Relaxed structures: P-43m Cu3VS4(110) on F-43m InP(110)

2 cells of Cu3VS4(110) on 3 of InP(110), with [1-10] along [1-1-2]; the film is strained by −4.6% and −4.6% in the plane and +3.7% along its normal. The learned potential PET-MAD placed the film on the substrate, for up to three pairs of terminations. DFT then relaxed up to 6 Å on each side of the interface, with the rest of the substrate held and the rest of the film rigid, and the same atoms of each slab alone.

The interface (36 Cu, 33 In, 33 P, 48 S and 12 V atoms), relaxed in r2SCAN+rVV10:
162
Lattice="4.162 5.886 0 -8.3241 5.886 0 0 0 60.48" pbc="T T F"
P -2.083 4.235 7.121
P 2.079 4.235 7.121
P -2.083 10.121 7.121
In -4.165 5.468 7.782
In -0.003 5.468 7.782
In -4.165 11.354 7.782
In -2.078 2.93 9.341
In -6.24 8.816 9.341
In -2.078 8.816 9.341
P 0.002 1.466 9.441
P -4.16 7.352 9.441
P 0.002 7.352 9.441
P -2.08 4.383 11.475
P 2.082 4.383 11.475
In -4.16 5.865 11.535
In 0.002 5.865 11.535
P -2.08 10.269 11.475
In -4.16 11.752 11.535
P 0 1.472 13.581
In -2.081 2.943 13.581
In 2.081 2.943 13.581
P -4.162 7.357 13.581
P 0 7.357 13.581
In -2.081 8.829 13.581
In 0 0 15.662
P -6.243 4.414 15.662
P -2.081 4.415 15.662
P 2.081 4.415 15.662
In -4.162 5.886 15.662
In 0 5.886 15.662
P 0 1.472 17.743
In -2.081 2.943 17.743
In 2.081 2.943 17.743
P -4.162 7.357 17.743
P 0 7.357 17.743
In -2.081 8.829 17.743
In 0 0 19.825
P -6.243 4.414 19.825
P -2.081 4.415 19.825
P 2.081 4.415 19.825
In -4.162 5.886 19.825
In 0 5.886 19.825
P 0 1.472 21.906
In -2.081 2.943 21.906
In 2.081 2.943 21.906
P -4.162 7.357 21.906
P 0 7.357 21.906
In -2.081 8.829 21.906
In -0.016 0.014 24.006
P -2.071 4.418 23.997
P 2.096 4.37 24.024
In -4.171 5.876 23.958
In 0.042 5.857 23.961
P -2.091 10.3 23.959
P 0.082 7.328 26.042
P -4.202 7.425 26.008
In -2.017 8.731 25.958
P 0.002 1.45 26.129
In -2.038 2.969 26.11
In 2.019 3.028 26.229
In -4.174 5.601 27.705
P -2.078 10.148 28.017
In -4.255 11.462 27.985
In 0.165 5.782 28.06
P -2.015 4.466 28.216
P 2.051 4.184 28.499
Cu -2.402 3.144 29.909
Cu -1.876 8.99 29.866
S -0.03 7.72 29.969
S -7.569 6.471 30.242
S -3.302 8.745 31.605
S -1.247 2.83 31.776
V -6.993 5.031 31.787
Cu -0.719 0.667 31.905
V 1.055 7.514 31.913
S -4.846 5.321 31.982
S 1.471 5.412 31.974
Cu -1.167 9.016 32.265
S -3.823 11.49 33.697
S 0.101 8.17 33.815
Cu -3.875 9.251 33.831
Cu -2.017 3.195 33.9
Cu 0.411 5.941 33.875
Cu -5.8 6.077 33.873
S -1.805 5.404 34
S -5.928 8.36 33.972
S -0.897 2.446 35.776
Cu 1.238 3.119 35.788
V -0.809 4.654 35.812
S 1.288 5.362 35.85
S -4.91 5.458 35.837
Cu -2.803 6.253 35.812
V -4.92 7.67 35.798
S -2.868 8.488 35.775
S -1.802 5.41 37.627
S -5.964 8.353 37.627
Cu -1.764 3.173 37.758
Cu -5.926 6.116 37.758
Cu 0.322 6.114 37.759
Cu -3.84 9.057 37.759
S 0.275 8.351 37.894
S -3.887 11.294 37.894
S -0.803 2.513 39.717
S 1.254 5.433 39.72
S -4.965 5.456 39.717
Cu 3.369 6.158 39.723
V 1.287 7.64 39.719
S -2.908 8.376 39.72
Cu -0.793 9.101 39.723
V -2.875 10.583 39.719
S 0.279 8.353 41.545
S -3.883 11.296 41.545
Cu -1.759 3.171 41.677
Cu -5.921 6.114 41.677
Cu 0.317 6.116 41.677
Cu -3.845 9.059 41.677
S -1.806 5.409 41.812
S -5.968 8.351 41.812
S -0.827 2.49 43.638
Cu 1.288 3.215 43.641
V -0.794 4.697 43.637
S -4.989 5.433 43.638
S 1.278 5.456 43.635
Cu -2.874 6.158 43.641
V -4.956 7.64 43.637
S -2.884 8.399 43.635
S -1.802 5.41 45.464
S -5.964 8.353 45.464
Cu -1.764 3.173 45.595
Cu -5.926 6.116 45.595
Cu 0.322 6.114 45.595
Cu -3.84 9.057 45.595
S 0.275 8.351 45.731
S -3.887 11.294 45.731
S -0.803 2.513 47.553
S 1.254 5.433 47.556
S -4.965 5.456 47.553
Cu 3.369 6.158 47.559
V 1.287 7.64 47.555
S -2.908 8.376 47.556
Cu -0.793 9.101 47.559
V -2.875 10.583 47.555
S 0.28 8.352 49.374
S -3.881 11.295 49.374
Cu -1.729 3.137 49.54
Cu -5.891 6.08 49.54
Cu 0.281 6.106 49.496
Cu -3.882 9.049 49.496
S -1.833 5.383 49.712
S -5.995 8.326 49.712
S 1.345 5.484 51.398
S -2.817 8.427 51.398
S -0.825 2.52 51.533
V -0.787 4.664 51.515
S -4.987 5.463 51.533
V -4.949 7.607 51.515
Cu 1.321 3.231 51.572
Cu -2.841 6.174 51.572
Cu 0.172 6.47 52.944
Cu -3.99 9.413 52.944
S -1.707 5.465 53.376
S -5.87 8.408 53.376

The strained slab of P-43m Cu3VS4(110) alone (36 Cu, 48 S and 12 V atoms), relaxed in r2SCAN+rVV10:
96
Lattice="4.162 5.886 0 -8.3241 5.886 0 0 0 38.4" pbc="T T F"
S -4.203 10.832 7.543
S -3.104 3.568 7.856
Cu -1.087 4.217 8.821
S 0.699 5.783 8.921
S -5.357 5.832 9.151
Cu 2.922 5.773 9.21
V -2.774 2.018 9.318
Cu -4.762 3.711 9.347
V -3.042 10.538 9.263
S -2.578 8.388 9.383
S -0.591 2.164 9.604
S -4.134 11.166 11.13
Cu 0.258 6.17 11.162
Cu -3.781 8.928 11.224
Cu -6.157 6.115 11.261
S 0.397 8.422 11.261
Cu -1.592 3.011 11.422
S -1.786 5.323 11.431
S -5.933 8.318 11.448
Cu -1.456 9.545 11.832
S -5.013 5.372 13.238
S 1.303 5.53 13.189
Cu -2.884 6.063 13.24
V -4.942 7.59 13.241
Cu 1.413 3.312 13.261
V -0.73 4.692 13.254
S -2.837 8.313 13.272
S -0.669 2.474 13.352
S -1.765 5.395 15.076
S -5.927 8.338 15.076
Cu -1.727 3.158 15.207
Cu -5.889 6.101 15.207
Cu 0.359 6.099 15.208
Cu -3.804 9.042 15.208
S 0.312 8.336 15.343
S -3.85 11.279 15.343
S -0.766 2.498 17.166
S -4.928 5.441 17.166
S 1.29 5.418 17.168
Cu 3.405 6.143 17.171
V 1.323 7.625 17.168
S -2.872 8.361 17.168
Cu -0.756 9.086 17.171
V -2.839 10.568 17.168
S 0.316 8.338 18.994
S -3.846 11.281 18.994
Cu -1.723 3.156 19.126
Cu -5.885 6.099 19.126
Cu 0.354 6.101 19.125
Cu -3.808 9.043 19.125
S -1.769 5.393 19.261
S -5.931 8.336 19.261
S -0.791 2.475 21.087
Cu 1.325 3.2 21.09
V -0.758 4.682 21.086
S -4.953 5.418 21.087
S 1.314 5.441 21.084
Cu -2.838 6.143 21.09
V -4.92 7.625 21.086
S -2.847 8.384 21.084
S -1.765 5.395 22.912
S -5.927 8.338 22.912
Cu -1.727 3.158 23.044
Cu -5.889 6.101 23.044
Cu 0.359 6.099 23.044
Cu -3.804 9.042 23.044
S 0.312 8.336 23.179
S -3.85 11.279 23.179
S -0.766 2.498 25.002
S -4.928 5.441 25.002
S 1.29 5.418 25.005
Cu 3.405 6.143 25.008
V 1.323 7.625 25.004
S -2.872 8.361 25.005
Cu -0.756 9.086 25.008
V -2.839 10.568 25.004
S 0.317 8.337 26.823
S -3.845 11.28 26.823
Cu 0.317 6.091 26.945
Cu -3.845 9.034 26.945
Cu -1.693 3.122 26.989
Cu -5.855 6.065 26.989
S -1.796 5.368 27.16
S -5.958 8.311 27.16
S 1.381 5.468 28.846
S -2.781 8.411 28.846
S -0.788 2.505 28.982
Cu 1.358 3.216 29.02
V -0.75 4.649 28.964
S -4.95 5.448 28.982
Cu -2.804 6.159 29.02
V -4.912 7.592 28.964
Cu 0.208 6.455 30.393
Cu -3.954 9.398 30.393
S -1.671 5.449 30.825
S -5.833 8.393 30.825
